Relaxed structures from a DFT study of F on O's site next to a vacancy of Hf in HfO2 (Pca21)

They can include metastable forms and reference structures, such as a clean host or a free molecule. Learned potentials proposed many of the starting structures, and made any amorphous part.

A periodic cell (FHf47O95, charge -1), relaxed in HSE06:
143
Lattice="-5.245 -10.0681 5.0615 -5.245 5.0341 -10.1229 5.245 -5.0341 -10.1229" pbc="T T T"
Hf -0.158 -1.08 -17.78
O -1.4 -4.826 -16.442
O -1.376 0.232 -16.425
O -0.698 -2.15 -15.904
Hf -2.459 -6.139 -15.169
Hf 0.176 -3.827 -15.188
Hf -2.42 -1.152 -15.184
O -3.89 -5.254 -13.895
O -1.246 -4.831 -13.918
O -3.824 -0.187 -13.913
O -1.196 0.189 -13.903
O -1.987 -7.226 -13.408
O -4.55 -2.87 -13.374
O 0.714 -2.848 -13.382
O -1.922 -2.168 -13.357
F -4.545 -7.891 -13.081
Hf -0.195 -6.206 -12.651
Hf 2.474 -3.891 -12.666
Hf -0.168 -1.174 -12.651
Hf -2.758 -8.966 -12.625
Hf -5.474 -6.123 -12.611
Hf -2.809 -3.844 -12.632
Hf -2.811 1.193 -12.63
O 3.69 -5.019 -11.521
O -1.407 -9.897 -11.369
O -4.054 -5.204 -11.365
O 1.131 -5.173 -11.404
O -1.453 -4.858 -11.387
O -4.039 -0.197 -11.38
O -1.416 0.187 -11.39
O -4.027 -10.252 -11.331
O -0.721 -7.212 -10.857
O -5.948 -2.185 -10.854
O -0.691 -2.173 -10.852
O -3.306 -7.913 -10.794
O -5.935 -7.181 -10.82
O -3.332 -2.857 -10.836
O 2.028 -2.857 -10.846
O -3.298 2.121 -10.786
Hf -2.433 -11.257 -10.073
Hf -5.057 -8.882 -10.093
Hf 0.186 -8.876 -10.116
Hf -2.467 -6.223 -10.106
Hf 2.826 -6.165 -10.104
Hf 0.157 -3.865 -10.124
Hf -5.084 -3.847 -10.088
Hf -2.458 -1.161 -10.123
Hf -5.071 1.18 -10.091
O 1.347 -5.236 -8.875
O -6.477 -4.861 -8.857
O -1.222 -4.838 -8.861
O -1.219 0.176 -8.872
O -3.808 -10.258 -8.813
O -1.192 -9.861 -8.832
O -3.842 -5.225 -8.843
O 3.901 -4.887 -8.805
O -3.834 -0.212 -8.845
O -6.45 0.159 -8.85
O 0.765 -2.822 -8.376
O -1.836 -12.259 -8.269
O -4.512 -7.904 -8.263
O 0.722 -7.887 -8.316
O -7.151 -7.218 -8.322
O -1.913 -7.213 -8.302
O 3.375 -7.249 -8.329
O -4.535 -2.871 -8.301
O -7.137 -2.21 -8.333
O -1.91 -2.198 -8.337
O -4.539 2.171 -8.294
Hf -0.035 -11.281 -7.634
Hf -2.757 -8.924 -7.552
Hf 2.477 -8.86 -7.584
Hf -5.424 -6.21 -7.581
Hf -0.168 -6.204 -7.6
Hf -8.1 -3.94 -7.618
Hf -2.794 -3.867 -7.581
Hf 2.494 -3.903 -7.645
Hf -5.436 -1.188 -7.579
Hf -0.192 -1.193 -7.602
Hf -2.808 1.19 -7.595
O -9.099 -5.378 -6.45
O -1.419 0.166 -6.357
O -4.063 -10.243 -6.305
O 1.234 -10.153 -6.337
O -1.399 -10.139 -6.286
O -4.02 -5.241 -6.317
O 1.231 -5.223 -6.338
O -1.402 -4.863 -6.326
O -6.628 -4.772 -6.308
O -4.053 -0.188 -6.318
O -8.839 -2.643 -5.96
O 0.218 -12.482 -5.913
O 1.923 -7.866 -5.754
O -0.733 -7.267 -5.826
O -5.96 -7.175 -5.794
O 1.924 -2.867 -5.792
O -3.371 -2.849 -5.803
O -6.062 -2.19 -5.773
O -0.719 -2.201 -5.827
O -3.3 -7.934 -5.747
O -3.305 2.16 -5.75
Hf -5.122 -8.857 -5.074
Hf 0.174 -8.888 -5.056
Hf -7.766 -6.151 -5.059
Hf -2.453 -6.204 -5.054
Hf -5.083 -3.864 -5.058
Hf -2.453 -1.177 -5.055
Hf -2.579 -11.22 -4.961
Hf 0.191 -3.846 -5.046
O -3.879 -10.232 -3.8
O -1.259 -9.836 -3.795
O -3.827 -5.207 -3.795
O -6.445 -4.852 -3.781
O -1.196 -4.863 -3.808
O -3.853 -0.206 -3.8
O -1.208 0.189 -3.846
O -9.011 -5.267 -3.684
O -1.867 -12.217 -3.267
O -4.536 -7.884 -3.275
O -1.91 -7.19 -3.258
O -1.909 -2.216 -3.314
O -7.129 -7.238 -3.241
O -4.568 -2.856 -3.249
O 0.709 -2.856 -3.246
Hf -2.807 -8.857 -2.544
Hf -5.419 -6.218 -2.523
Hf -0.168 -6.194 -2.526
Hf -2.792 -3.84 -2.513
Hf -0.17 -1.128 -2.459
O -4.03 -10.269 -1.313
O -1.419 -9.877 -1.272
O -4.043 -5.219 -1.253
O -1.42 -4.865 -1.266
O -3.325 -7.888 -0.789
O -5.952 -7.208 -0.725
O -3.339 -2.843 -0.734
O -0.694 -2.207 -0.718
Hf -5.078 -8.921 -0.053
Hf -2.462 -11.27 -0.005
Hf -2.447 -6.236 0.011
O -3.854 -10.255 1.188
O -3.809 -5.214 1.27
O -4.459 -7.886 1.642

A periodic cell (FHf47O95, charge -3), relaxed in HSE06:
143
Lattice="-5.245 -10.0681 5.0615 -5.245 5.0341 -10.1229 5.245 -5.0341 -10.1229" pbc="T T T"
Hf -0.19 -1.161 -17.699
O -1.412 -4.853 -16.454
O -1.339 0.248 -16.437
O -0.71 -2.155 -15.9
O -3.29 -2.937 -15.821
Hf -2.46 -6.208 -15.187
Hf 0.147 -3.833 -15.184
Hf -2.501 -1.122 -15.183
O -3.836 -5.252 -13.907
O -1.214 -4.861 -13.934
O -1.198 0.173 -13.927
O -3.777 -0.303 -13.815
O -4.53 -7.91 -13.361
O -1.914 -7.218 -13.383
O 0.712 -2.86 -13.378
O -4.556 -2.887 -13.337
O -1.881 -2.21 -13.345
Hf -0.171 -6.218 -12.665
Hf 2.456 -3.86 -12.663
Hf -2.809 -3.849 -12.652
Hf -2.857 1.143 -12.657
Hf -2.79 -8.901 -12.644
Hf -5.425 -6.226 -12.637
Hf -0.184 -1.171 -12.648
O -4 -10.272 -11.38
O -1.384 -9.872 -11.384
O -4.034 -5.217 -11.385
O 1.215 -5.222 -11.423
O -1.405 -4.855 -11.413
O 3.823 -4.83 -11.379
O -1.404 0.187 -11.387
O -4.028 -0.223 -11.331
O -0.693 -7.207 -10.865
O 1.916 -2.856 -10.876
O -3.31 -7.902 -10.847
O -5.89 -7.172 -10.8
O -3.309 -2.882 -10.809
O -5.953 -2.165 -10.84
O -0.708 -2.159 -10.828
O -3.243 2.099 -10.652
Hf -2.439 -11.233 -10.117
Hf -5.068 -8.897 -10.115
Hf 0.2 -8.87 -10.104
Hf -2.442 -6.206 -10.117
Hf 2.774 -6.193 -10.094
Hf 0.169 -3.867 -10.146
Hf -5.088 -3.848 -10.126
Hf -2.458 -1.168 -10.113
Hf -5.058 1.198 -10.126
O -3.816 -10.247 -8.852
O -1.195 -9.891 -8.86
O -3.847 -5.241 -8.859
O 1.364 -5.188 -8.909
O 4.025 -4.859 -8.852
O -1.227 -4.822 -8.899
O -6.45 0.195 -8.852
O -1.202 0.195 -8.859
O -6.464 -4.822 -8.841
O -3.835 -0.193 -8.826
O -1.902 -7.236 -8.363
O 0.699 -2.828 -8.369
O -1.912 -12.237 -8.311
O -4.545 -7.902 -8.287
O 0.7 -7.893 -8.287
O -7.175 -7.22 -8.313
O 3.305 -7.194 -8.274
O -4.556 -2.858 -8.318
O -7.176 -2.166 -8.297
O -1.915 -2.156 -8.272
O -4.561 2.16 -8.248
Hf -0.165 -11.24 -7.588
Hf -2.781 -8.875 -7.577
Hf 2.438 -8.873 -7.562
Hf -5.436 -6.208 -7.596
Hf -8.049 -3.875 -7.591
Hf -2.792 -3.882 -7.594
Hf -5.418 -1.169 -7.595
Hf -0.148 -1.159 -7.625
Hf -2.803 1.182 -7.583
Hf -0.16 -6.143 -7.522
Hf 2.381 -3.857 -7.505
O -1.548 -5 -6.452
O 1.404 -5.42 -6.438
O -4.033 -10.257 -6.322
O 1.207 -10.273 -6.319
O -1.411 -9.898 -6.325
O -9.277 -5.23 -6.303
O -4.1 -5.186 -6.336
O -6.683 -4.85 -6.32
O -4.05 -0.181 -6.312
O -1.433 0.172 -6.327
O 1.981 -2.756 -5.904
O -0.697 -12.252 -5.792
O -3.328 -7.891 -5.783
O -5.941 -7.187 -5.764
O -0.691 -7.234 -5.769
O -8.576 -2.87 -5.773
O -3.305 -2.86 -5.771
O -5.951 -2.17 -5.785
F -0.722 -2.106 -5.809
O -3.315 2.164 -5.753
Hf -5.065 -8.882 -5.076
Hf -5.092 -3.863 -5.063
Hf 0.153 -13.942 -5.042
Hf -2.441 -11.265 -5.047
Hf 0.173 -8.889 -5.027
Hf -7.702 -6.218 -5.035
Hf -2.424 -6.164 -5.045
Hf -2.493 -1.16 -5.033
O -3.831 -10.255 -3.794
O -1.212 -9.904 -3.791
O -9.089 -5.23 -3.78
O -3.906 -5.246 -3.81
O -6.477 -4.838 -3.791
O -3.852 -0.184 -3.809
O -1.238 0.199 -3.812
O -1.363 -4.898 -3.747
O -1.881 -12.271 -3.288
O -1.892 -7.266 -3.261
O -4.528 -2.862 -3.268
O -4.55 -7.903 -3.239
O -7.163 -7.182 -3.194
O -1.941 -2.135 -3.232
O 0.697 -2.894 -2.796
Hf -0.164 -6.117 -2.603
Hf -2.755 -3.891 -2.577
Hf -2.787 -8.885 -2.517
Hf -5.405 -6.2 -2.525
Hf -0.185 -1.211 -2.487
O -4.079 -10.225 -1.265
O -1.427 -9.893 -1.265
O -4.002 -5.221 -1.267
O -1.379 -4.811 -1.244
O -3.324 -7.891 -0.701
O -5.939 -7.201 -0.705
O -3.311 -2.86 -0.699
O -0.699 -2.11 -0.602
Hf -2.476 -11.285 0.003
Hf -5.087 -8.897 0.012
Hf -2.424 -6.198 0
O -3.862 -10.283 1.274
O -3.826 -5.22 1.273
O -4.545 -7.907 1.821

A periodic cell (FHf47O95, charge -1), relaxed in DD-r2SCAN (21.2% exact exchange):
143
Lattice="-5.2256 -10.0338 5.043 -5.2256 5.0169 -10.086 5.2256 -5.0169 -10.086" pbc="T T T"
Hf -0.156 -1.071 -17.713
O -1.387 -4.804 -16.378
O -1.363 0.238 -16.363
O -3.304 -2.829 -15.802
O -0.688 -2.134 -15.83
Hf -2.452 -6.115 -15.111
Hf 0.175 -3.814 -15.128
Hf -2.411 -1.145 -15.125
O -1.247 -4.807 -13.863
O -3.817 -0.191 -13.859
O -3.881 -5.241 -13.841
O -1.199 0.197 -13.849
O -1.985 -7.192 -13.343
O -4.539 -2.867 -13.309
O 0.705 -2.844 -13.316
O -1.921 -2.151 -13.292
F -4.535 -7.874 -13.012
Hf -2.746 -8.933 -12.576
Hf -0.192 -6.181 -12.6
Hf -5.449 -6.102 -12.561
Hf 2.467 -3.876 -12.616
Hf -2.796 -3.83 -12.583
Hf -0.166 -1.165 -12.6
Hf -2.798 1.188 -12.581
O 3.685 -4.992 -11.474
O 1.137 -5.161 -11.357
O -4.003 -10.221 -11.288
O -1.393 -9.854 -11.324
O -4.028 -5.191 -11.32
O -1.438 -4.832 -11.341
O -4.015 -0.199 -11.336
O -1.402 0.194 -11.345
O -0.712 -7.178 -10.802
O -5.906 -7.148 -10.764
O -3.313 -2.852 -10.781
O 2.024 -2.853 -10.79
O -5.919 -2.168 -10.797
O -0.682 -2.156 -10.796
O -3.288 -7.889 -10.74
O -3.279 2.11 -10.732
Hf -5.038 -8.852 -10.052
Hf 0.186 -8.845 -10.075
Hf -2.457 -6.197 -10.065
Hf 2.817 -6.137 -10.065
Hf 0.158 -3.852 -10.084
Hf -2.448 -1.154 -10.082
Hf -5.052 1.176 -10.052
Hf -2.424 -11.214 -10.034
Hf -5.065 -3.835 -10.047
O -3.8 -10.225 -8.779
O -1.192 -9.821 -8.795
O -3.835 -5.21 -8.807
O 1.339 -5.221 -8.838
O 3.888 -4.86 -8.773
O -6.46 -4.836 -8.821
O -1.223 -4.814 -8.824
O -3.827 -0.214 -8.809
O -6.433 0.168 -8.814
O -1.22 0.184 -8.836
O 0.714 -7.865 -8.269
O -7.13 -7.184 -8.276
O -1.911 -7.179 -8.256
O 3.355 -7.21 -8.28
O -4.525 -2.866 -8.255
O 0.757 -2.818 -8.329
O -7.12 -2.192 -8.283
O -1.909 -2.181 -8.29
O -4.527 2.161 -8.25
O -1.837 -12.207 -8.223
O -4.501 -7.881 -8.216
Hf -0.037 -11.24 -7.599
Hf 2.471 -8.829 -7.553
Hf -0.165 -6.178 -7.568
Hf -8.073 -3.923 -7.582
Hf 2.486 -3.888 -7.612
Hf -0.189 -1.184 -7.57
Hf -2.796 1.186 -7.563
Hf -2.746 -8.892 -7.52
Hf -5.404 -6.184 -7.549
Hf -2.782 -3.853 -7.549
Hf -5.414 -1.179 -7.548
O -9.064 -5.36 -6.42
O -4.039 -10.212 -6.279
O -1.384 -10.093 -6.257
O 1.238 -10.124 -6.31
O -3.998 -5.226 -6.29
O 1.234 -5.209 -6.311
O -1.389 -4.837 -6.298
O -6.6 -4.749 -6.282
O -4.03 -0.191 -6.291
O -1.406 0.174 -6.331
O 0.204 -12.432 -5.87
O -8.811 -2.639 -5.916
O -0.724 -7.232 -5.789
O -5.93 -7.141 -5.756
O 1.923 -2.862 -5.755
O -3.351 -2.843 -5.767
O -0.71 -2.183 -5.791
O -3.28 -7.912 -5.709
O -6.034 -2.176 -5.737
O -3.286 2.147 -5.713
Hf -5.101 -8.828 -5.051
Hf 0.173 -8.859 -5.034
Hf -2.443 -6.179 -5.031
Hf -7.736 -6.128 -5.035
Hf -5.063 -3.85 -5.035
Hf 0.189 -3.832 -5.024
Hf -2.444 -1.168 -5.034
Hf -2.564 -11.18 -4.941
O -3.868 -10.202 -3.783
O -1.257 -9.798 -3.777
O -3.818 -5.193 -3.776
O -6.424 -4.829 -3.764
O -1.198 -4.839 -3.789
O -3.845 -0.209 -3.782
O -1.21 0.198 -3.829
O -8.982 -5.245 -3.672
O -1.905 -2.199 -3.289
O -1.864 -12.168 -3.238
O -4.524 -7.864 -3.245
O -7.107 -7.203 -3.212
O -1.908 -7.158 -3.23
O -4.555 -2.852 -3.222
O 0.701 -2.852 -3.218
Hf -2.794 -8.828 -2.53
Hf -5.395 -6.193 -2.509
Hf -0.165 -6.171 -2.512
Hf -2.778 -3.826 -2.5
Hf -0.168 -1.12 -2.447
O -4.005 -10.238 -1.303
O -1.403 -9.836 -1.264
O -1.405 -4.841 -1.256
O -4.018 -5.205 -1.245
O -3.305 -7.867 -0.769
O -5.923 -7.174 -0.706
O -3.319 -2.837 -0.716
O -0.686 -2.191 -0.701
Hf -2.453 -11.225 0
Hf -5.059 -8.889 -0.049
Hf -2.439 -6.209 0.015
O -3.847 -10.224 1.191
O -3.8 -5.198 1.269
O -4.451 -7.863 1.652

A periodic cell (FHf47O95, charge -3), relaxed in DD-r2SCAN (21.2% exact exchange):
143
Lattice="-5.2256 -10.0338 5.043 -5.2256 5.0169 -10.086 5.2256 -5.0169 -10.086" pbc="T T T"
Hf -0.191 -1.155 -17.64
O -1.399 -4.83 -16.4
O -1.329 0.251 -16.382
O -3.271 -2.933 -15.756
O -0.7 -2.139 -15.833
Hf -2.452 -6.185 -15.136
Hf 0.146 -3.822 -15.134
Hf -2.491 -1.118 -15.131
O -3.831 -5.239 -13.861
O -1.218 -4.837 -13.889
O -1.2 0.179 -13.88
O -3.769 -0.299 -13.776
O -4.521 -7.889 -13.304
O -1.914 -7.185 -13.326
O -4.545 -2.88 -13.283
O 0.703 -2.858 -13.322
O -1.881 -2.193 -13.286
Hf -2.78 -8.871 -12.602
Hf -5.405 -6.201 -12.595
Hf -0.171 -6.193 -12.624
Hf -2.799 -3.837 -12.611
Hf 2.447 -3.849 -12.622
Hf -0.181 -1.164 -12.606
Hf -2.843 1.135 -12.615
O 1.217 -5.21 -11.386
O -1.392 -4.831 -11.378
O -1.391 0.193 -11.352
O -3.98 -10.242 -11.343
O -1.372 -9.832 -11.346
O -4.012 -5.204 -11.348
O 3.817 -4.808 -11.344
O -4.003 -0.231 -11.297
O -3.294 -7.881 -10.8
O -0.686 -7.174 -10.818
O -5.866 -7.14 -10.751
O -3.291 -2.881 -10.76
O 1.914 -2.853 -10.829
O -5.926 -2.151 -10.792
O -0.699 -2.142 -10.78
O -3.22 2.083 -10.599
Hf -2.432 -11.194 -10.084
Hf -5.051 -8.868 -10.082
Hf 0.197 -8.841 -10.071
Hf -2.435 -6.181 -10.086
Hf 2.761 -6.168 -10.06
Hf 0.167 -3.854 -10.113
Hf -5.071 -3.837 -10.093
Hf -2.451 -1.162 -10.081
Hf -5.039 1.194 -10.101
O 1.348 -5.175 -8.879
O -1.232 -4.798 -8.872
O -3.81 -10.217 -8.823
O -1.199 -9.851 -8.831
O -3.842 -5.229 -8.831
O -6.45 -4.801 -8.814
O 3.998 -4.832 -8.822
O -3.831 -0.197 -8.802
O -6.435 0.202 -8.828
O -1.206 0.2 -8.831
O -1.911 -12.188 -8.272
O -7.161 -7.187 -8.27
O -1.902 -7.203 -8.327
O -4.547 -2.855 -8.279
O 0.69 -2.824 -8.331
O -7.157 -2.151 -8.258
O -4.536 -7.882 -8.248
O 0.69 -7.873 -8.249
O 3.284 -7.159 -8.234
O -1.916 -2.14 -8.232
O -4.552 2.145 -8.211
Hf -0.165 -11.2 -7.565
Hf -2.77 -8.845 -7.553
Hf -5.416 -6.184 -7.572
Hf -8.02 -3.864 -7.567
Hf -2.781 -3.869 -7.571
Hf -5.398 -1.161 -7.574
Hf -0.148 -1.154 -7.599
Hf -2.793 1.176 -7.563
Hf 2.43 -8.845 -7.54
Hf -0.162 -6.12 -7.5
Hf 2.37 -3.845 -7.479
O 1.401 -5.407 -6.419
O -1.535 -4.974 -6.431
O -4.01 -10.228 -6.303
O 1.21 -10.243 -6.301
O -1.398 -9.858 -6.306
O -9.234 -5.219 -6.284
O -4.078 -5.174 -6.316
O -6.651 -4.826 -6.301
O -4.026 -0.186 -6.296
O -1.419 0.177 -6.309
O 1.975 -2.762 -5.865
O -0.69 -12.202 -5.761
O -3.31 -7.87 -5.755
O -5.924 -2.154 -5.755
F -0.713 -2.092 -5.779
O -5.913 -7.154 -5.733
O -0.685 -7.203 -5.742
O -8.539 -2.867 -5.744
O -3.288 -2.857 -5.742
O -3.296 2.148 -5.725
Hf -5.047 -8.853 -5.06
Hf 0.151 -13.896 -5.027
Hf -2.435 -11.224 -5.033
Hf 0.172 -8.86 -5.014
Hf -7.674 -6.194 -5.02
Hf -2.417 -6.138 -5.033
Hf -5.074 -3.852 -5.049
Hf -2.483 -1.155 -5.021
O -3.825 -10.223 -3.784
O -1.216 -9.862 -3.782
O -9.065 -5.216 -3.771
O -3.897 -5.232 -3.8
O -6.461 -4.816 -3.782
O -3.846 -0.189 -3.801
O -1.241 0.204 -3.803
O -1.36 -4.872 -3.744
O -1.884 -12.219 -3.264
O -4.54 -7.883 -3.218
O -1.894 -7.228 -3.239
O -7.143 -7.148 -3.172
O -4.519 -2.859 -3.247
O -1.94 -2.119 -3.212
O 0.673 -2.907 -2.747
Hf -0.164 -6.09 -2.601
Hf -2.745 -3.877 -2.572
Hf -2.775 -8.855 -2.512
Hf -5.385 -6.176 -2.518
Hf -0.185 -1.206 -2.479
O -4.055 -10.198 -1.263
O -1.414 -9.853 -1.264
O -3.981 -5.207 -1.268
O -1.368 -4.79 -1.247
O -3.307 -7.872 -0.689
O -5.91 -7.169 -0.693
O -3.294 -2.857 -0.689
O -0.691 -2.089 -0.582
Hf -2.471 -11.245 -0.001
Hf -5.069 -8.87 0.007
Hf -2.417 -6.174 -0.005
O -3.859 -10.259 1.268
O -3.821 -5.209 1.263
O -4.536 -7.889 1.823

A periodic cell (FHf47O95, charge -1), relaxed in r2SCAN:
143
Lattice="-5.2462 -10.0603 5.0588 -5.2462 5.0301 -10.1176 5.2462 -5.0301 -10.1176" pbc="T T T"
Hf -0.157 -1.072 -17.771
O -1.396 -4.813 -16.428
O -1.372 0.24 -16.415
O -0.689 -2.14 -15.877
O -3.314 -2.835 -15.85
Hf -2.46 -6.13 -15.159
Hf 0.177 -3.823 -15.176
Hf -2.419 -1.147 -15.175
O -3.893 -5.256 -13.881
O -1.248 -4.818 -13.904
O -3.827 -0.193 -13.901
O -1.199 0.199 -13.892
O -1.994 -7.212 -13.384
O 0.707 -2.852 -13.356
O -4.558 -2.873 -13.35
O -1.93 -2.157 -13.333
F -4.555 -7.893 -13.056
Hf 2.478 -3.885 -12.657
Hf -2.757 -8.956 -12.618
Hf -0.192 -6.197 -12.641
Hf -5.471 -6.115 -12.603
Hf -2.808 -3.84 -12.624
Hf -0.167 -1.169 -12.642
Hf -2.81 1.192 -12.623
O 3.698 -5.003 -11.507
O -1.403 -9.879 -11.357
O -4.048 -5.207 -11.352
O 1.139 -5.177 -11.39
O -1.447 -4.843 -11.374
O -4.036 -0.201 -11.369
O -1.412 0.196 -11.379
O -4.024 -10.249 -11.323
O -3.299 -7.909 -10.773
O -5.928 -7.168 -10.798
O -0.712 -7.198 -10.835
O -3.323 -2.859 -10.814
O 2.037 -2.86 -10.824
O -5.94 -2.174 -10.83
O -0.682 -2.162 -10.829
O -3.29 2.118 -10.766
Hf -2.431 -11.244 -10.067
Hf -5.056 -8.875 -10.087
Hf 0.187 -8.869 -10.108
Hf -2.465 -6.213 -10.098
Hf 2.827 -6.154 -10.098
Hf 0.159 -3.861 -10.117
Hf -5.084 -3.844 -10.08
Hf -2.457 -1.156 -10.116
Hf -5.07 1.18 -10.085
O 1.349 -5.237 -8.865
O -1.223 -4.825 -8.85
O -1.22 0.186 -8.862
O -3.81 -10.254 -8.805
O -1.192 -9.845 -8.82
O -3.844 -5.226 -8.832
O 3.909 -4.868 -8.804
O -6.481 -4.847 -8.847
O -3.838 -0.217 -8.834
O -6.454 0.171 -8.84
O 0.758 -2.826 -8.353
O -1.844 -12.24 -8.25
O 0.715 -7.884 -8.295
O -7.16 -7.203 -8.3
O -1.921 -7.198 -8.281
O 3.367 -7.228 -8.304
O -4.545 -2.873 -8.28
O -7.149 -2.199 -8.309
O -1.919 -2.187 -8.316
O -4.547 2.169 -8.276
O -4.519 -7.901 -8.242
Hf -0.036 -11.272 -7.623
Hf 2.479 -8.852 -7.579
Hf -5.425 -6.202 -7.575
Hf -0.167 -6.195 -7.594
Hf -8.105 -3.937 -7.611
Hf -2.794 -3.863 -7.574
Hf 2.496 -3.9 -7.639
Hf -5.438 -1.182 -7.574
Hf -0.192 -1.189 -7.597
Hf -2.809 1.189 -7.589
Hf -2.755 -8.917 -7.546
O -9.105 -5.374 -6.437
O -4.059 -10.24 -6.298
O 1.238 -10.15 -6.327
O -1.394 -10.119 -6.276
O -4.019 -5.242 -6.307
O 1.235 -5.224 -6.329
O -6.631 -4.759 -6.299
O -1.399 -4.848 -6.316
O -4.052 -0.194 -6.308
O -1.417 0.176 -6.349
O 0.189 -12.469 -5.887
O -8.841 -2.649 -5.933
O -0.724 -7.251 -5.806
O -5.952 -7.16 -5.774
O -3.364 -2.85 -5.784
O 1.934 -2.87 -5.771
O -6.06 -2.183 -5.754
O -0.711 -2.19 -5.808
O -3.291 -7.932 -5.727
O -3.298 2.154 -5.731
Hf -5.12 -8.851 -5.071
Hf 0.175 -8.881 -5.052
Hf -7.766 -6.141 -5.054
Hf -5.083 -3.861 -5.052
Hf -2.454 -1.171 -5.051
Hf -2.572 -11.209 -4.958
Hf -2.453 -6.195 -5.049
Hf 0.191 -3.842 -5.042
O -3.88 -10.231 -3.794
O -1.259 -9.82 -3.787
O -3.83 -5.209 -3.786
O -1.199 -4.851 -3.799
O -6.447 -4.841 -3.774
O -3.855 -0.211 -3.79
O -1.209 0.198 -3.839
O -9.017 -5.257 -3.686
O -4.544 -7.885 -3.256
O -1.916 -2.205 -3.298
O -1.872 -12.202 -3.248
O -7.139 -7.222 -3.22
O -1.917 -7.176 -3.239
O -4.575 -2.858 -3.231
O 0.701 -2.859 -3.227
Hf -2.806 -8.85 -2.541
Hf -5.418 -6.21 -2.519
Hf -0.166 -6.186 -2.522
Hf -2.79 -3.836 -2.509
Hf -0.169 -1.122 -2.457
O -4.025 -10.268 -1.307
O -1.412 -9.861 -1.267
O -1.415 -4.851 -1.259
O -4.039 -5.222 -1.246
O -3.315 -7.889 -0.771
O -5.944 -7.195 -0.709
O -3.329 -2.845 -0.717
O -0.687 -2.196 -0.701
Hf -5.079 -8.914 -0.053
Hf -2.461 -11.257 -0.004
Hf -2.447 -6.226 0.013
O -3.858 -10.255 1.194
O -3.81 -5.214 1.275
O -4.471 -7.888 1.656

A periodic cell (FHf47O95, charge -3), relaxed in r2SCAN:
143
Lattice="-5.2462 -10.0603 5.0588 -5.2462 5.0301 -10.1176 5.2462 -5.0301 -10.1176" pbc="T T T"
Hf -0.191 -1.158 -17.697
O -1.409 -4.842 -16.449
O -1.338 0.253 -16.432
O -0.702 -2.146 -15.883
O -3.283 -2.939 -15.805
Hf -2.461 -6.201 -15.185
Hf 0.147 -3.832 -15.184
Hf -2.501 -1.12 -15.182
O -3.842 -5.255 -13.902
O -1.219 -4.848 -13.93
O -1.202 0.181 -13.923
O -3.784 -0.3 -13.821
O -1.923 -7.205 -13.367
O 0.704 -2.865 -13.363
O -4.541 -7.91 -13.345
O -4.565 -2.886 -13.324
O -1.891 -2.199 -13.325
Hf -0.173 -6.21 -12.666
Hf 2.456 -3.859 -12.664
Hf -2.812 -3.847 -12.651
Hf -2.857 1.14 -12.658
Hf -2.792 -8.895 -12.643
Hf -5.428 -6.218 -12.636
Hf -0.183 -1.167 -12.648
O -4 -10.271 -11.376
O -1.382 -9.856 -11.379
O -4.033 -5.219 -11.38
O 1.218 -5.226 -11.42
O -1.402 -4.842 -11.41
O 3.828 -4.819 -11.377
O -1.402 0.196 -11.386
O -4.025 -0.23 -11.332
O -0.686 -7.193 -10.851
O 1.924 -2.861 -10.862
O -3.305 -7.901 -10.833
O -5.889 -7.161 -10.786
O -3.304 -2.886 -10.794
O -5.948 -2.158 -10.825
O -0.701 -2.149 -10.813
O -3.238 2.093 -10.638
Hf -2.441 -11.223 -10.117
Hf -5.07 -8.891 -10.116
Hf 0.199 -8.864 -10.104
Hf -2.444 -6.197 -10.119
Hf 2.773 -6.184 -10.094
Hf 0.168 -3.865 -10.148
Hf -5.091 -3.847 -10.126
Hf -2.459 -1.165 -10.115
Hf -5.06 1.196 -10.131
O -1.2 -9.876 -8.857
O -3.851 -5.244 -8.856
O 1.358 -5.19 -8.905
O -1.232 -4.809 -8.897
O -6.457 0.204 -8.853
O -1.207 0.203 -8.857
O -3.821 -10.246 -8.848
O -6.47 -4.812 -8.839
O 4.02 -4.844 -8.848
O -3.842 -0.199 -8.828
O -1.911 -7.223 -8.352
O 0.69 -2.832 -8.354
O -1.921 -12.221 -8.297
O -4.555 -7.902 -8.274
O 0.691 -7.892 -8.274
O -7.187 -7.208 -8.297
O 3.297 -7.18 -8.26
O -4.566 -2.863 -8.303
O -7.187 -2.158 -8.284
O -1.925 -2.146 -8.259
O -4.57 2.153 -8.237
Hf -0.166 -11.229 -7.59
Hf -2.781 -8.868 -7.579
Hf 2.438 -8.868 -7.565
Hf -5.438 -6.201 -7.598
Hf -8.052 -3.874 -7.592
Hf -2.792 -3.878 -7.596
Hf -5.42 -1.166 -7.599
Hf -0.151 -1.156 -7.625
Hf -2.804 1.18 -7.588
Hf -0.162 -6.134 -7.525
Hf 2.378 -3.854 -7.504
O 1.402 -5.422 -6.436
O -1.542 -4.983 -6.448
O -4.031 -10.257 -6.32
O 1.21 -10.271 -6.318
O -1.408 -9.882 -6.323
O -9.275 -5.234 -6.301
O -4.096 -5.19 -6.333
O -6.681 -4.837 -6.319
O -4.047 -0.189 -6.314
O -1.43 0.179 -6.327
O 1.982 -2.773 -5.881
O -0.691 -12.235 -5.778
O -3.321 -7.89 -5.772
O -5.936 -7.175 -5.752
O -0.686 -7.22 -5.757
O -8.571 -2.873 -5.761
O -3.298 -2.865 -5.759
O -5.945 -2.161 -5.773
F -0.714 -2.103 -5.799
O -3.309 2.155 -5.742
Hf -2.443 -11.253 -5.05
Hf -5.066 -8.876 -5.078
Hf -2.426 -6.154 -5.05
Hf -5.094 -3.861 -5.066
Hf 0.152 -13.932 -5.045
Hf 0.173 -8.883 -5.032
Hf -7.704 -6.21 -5.038
Hf -2.491 -1.158 -5.039
O -3.835 -10.252 -3.794
O -1.216 -9.886 -3.791
O -9.095 -5.232 -3.78
O -3.907 -5.248 -3.81
O -1.359 -4.881 -3.757
O -6.482 -4.827 -3.791
O -3.857 -0.192 -3.811
O -1.242 0.206 -3.813
O -1.893 -12.252 -3.274
O -4.538 -2.866 -3.257
O -4.559 -7.903 -3.228
O -7.172 -7.169 -3.183
O -1.903 -7.248 -3.247
O -1.947 -2.128 -3.225
O 0.683 -2.905 -2.778
Hf -0.165 -6.107 -2.611
Hf -2.756 -3.888 -2.583
Hf -2.787 -8.879 -2.521
Hf -5.406 -6.193 -2.528
Hf -0.186 -1.208 -2.489
O -4.076 -10.228 -1.264
O -1.426 -9.879 -1.265
O -4 -5.223 -1.269
O -1.377 -4.801 -1.25
O -3.319 -7.893 -0.69
O -5.932 -7.189 -0.695
O -3.305 -2.863 -0.69
O -0.694 -2.1 -0.589
Hf -2.481 -11.277 -0.001
Hf -5.089 -8.893 0.006
Hf -2.426 -6.191 -0.007
O -3.869 -10.286 1.275
O -3.831 -5.224 1.27
O -4.555 -7.908 1.829
